Relaxed point defects in Mg2AsN3 (Cmc21)

Each is one defect in a periodic cell, named by the atoms that it adds and removes. Nearby atoms may have rearranged, and its site needn't be the most stable one. Unless it was free, the lattice is the bulk crystal's, which may come from another functional.

One N vacancy (As16Mg32N47, net moment 1 μB), relaxed in r2SCAN:
95
Lattice="9.9299 -5.7448 0 -19.8598 0 0 -9.9299 11.4895 -10.073" pbc="T T T"
Mg -11.577 6.66 -10.049
Mg -8.283 6.66 -10.049
N -14.889 6.494 -8.242
N -4.971 6.494 -8.242
N -19.86 9.351 -8.245
N -9.93 9.352 -8.239
N -16.363 3.93 -8.002
N -3.497 3.93 -8.002
N -13.398 3.952 -8.002
N -6.462 3.952 -8.002
N -21.366 6.797 -8.033
N -18.354 6.797 -8.033
N -11.412 6.799 -7.973
N -8.448 6.799 -7.973
Mg -18.202 4.786 -7.606
As -14.886 4.776 -7.569
As -4.974 4.776 -7.569
Mg -1.658 4.786 -7.606
As -9.93 7.642 -7.554
Mg -23.183 7.674 -7.595
Mg -16.537 7.674 -7.595
Mg -13.243 7.661 -7.561
Mg -6.617 7.661 -7.561
Mg -11.555 4.771 -7.522
Mg -8.304 4.771 -7.522
As -19.86 7.607 -7.514
N 0 2.113 -5.709
N -14.897 4.981 -5.721
N -4.963 4.981 -5.721
N -16.386 1.782 -5.478
N -13.425 1.796 -5.506
N -6.435 1.796 -5.506
N -3.473 1.782 -5.478
N -21.339 4.67 -5.51
N -18.38 4.67 -5.51
N -11.404 4.637 -5.437
N -8.456 4.637 -5.437
Mg -11.643 0.91 -5.073
Mg -8.217 0.91 -5.073
As -14.901 0.953 -5.05
As -4.959 0.953 -5.05
As -19.86 3.831 -5.057
Mg -16.547 3.803 -5.063
Mg -3.313 3.803 -5.063
Mg -1.641 0.917 -5.041
Mg 1.641 0.917 -5.041
As -9.93 3.725 -4.985
Mg -13.246 3.81 -5.041
Mg -6.614 3.81 -5.041
N -14.887 0.763 -3.203
N -4.973 0.763 -3.203
N -19.86 3.643 -3.214
N 0 -2.065 -3.079
N -13.4 -1.781 -2.98
N -6.46 -1.781 -2.98
N -3.492 -1.792 -2.958
N 3.492 -1.792 -2.958
N -18.373 1.09 -2.958
N -11.399 1.107 -3.026
N -8.461 1.107 -3.026
N -1.487 1.09 -2.958
As -14.885 -0.957 -2.531
As -4.975 -0.957 -2.531
Mg -11.571 -0.921 -2.539
Mg -8.288 -0.921 -2.539
Mg -1.661 -0.927 -2.521
Mg 1.661 -0.927 -2.521
As -19.86 1.923 -2.531
Mg -16.541 1.945 -2.539
Mg -13.237 1.938 -2.529
As -9.93 1.943 -2.518
Mg -6.623 1.938 -2.529
Mg -3.319 1.945 -2.539
N 0 -3.665 -0.668
N -9.93 -3.632 -0.69
N -14.888 -0.766 -0.684
N -4.972 -0.766 -0.684
N -6.436 -3.953 -0.453
N 6.436 -3.953 -0.453
N -11.409 -1.082 -0.467
N -8.451 -1.082 -0.467
N -3.466 -3.969 -0.45
N 3.466 -3.969 -0.45
N -1.49 -1.093 -0.426
N 1.49 -1.093 -0.426
Mg -8.279 -4.808 -0.036
As -4.956 -4.794 -0.015
As 4.956 -4.794 -0.015
Mg 8.279 -4.808 -0.036
Mg -13.233 -1.934 -0.012
As -9.93 -1.92 -0.006
Mg -6.627 -1.934 -0.012
Mg -3.324 -1.948 -0.015
As 0 -1.931 -0.014
Mg 3.324 -1.948 -0.015
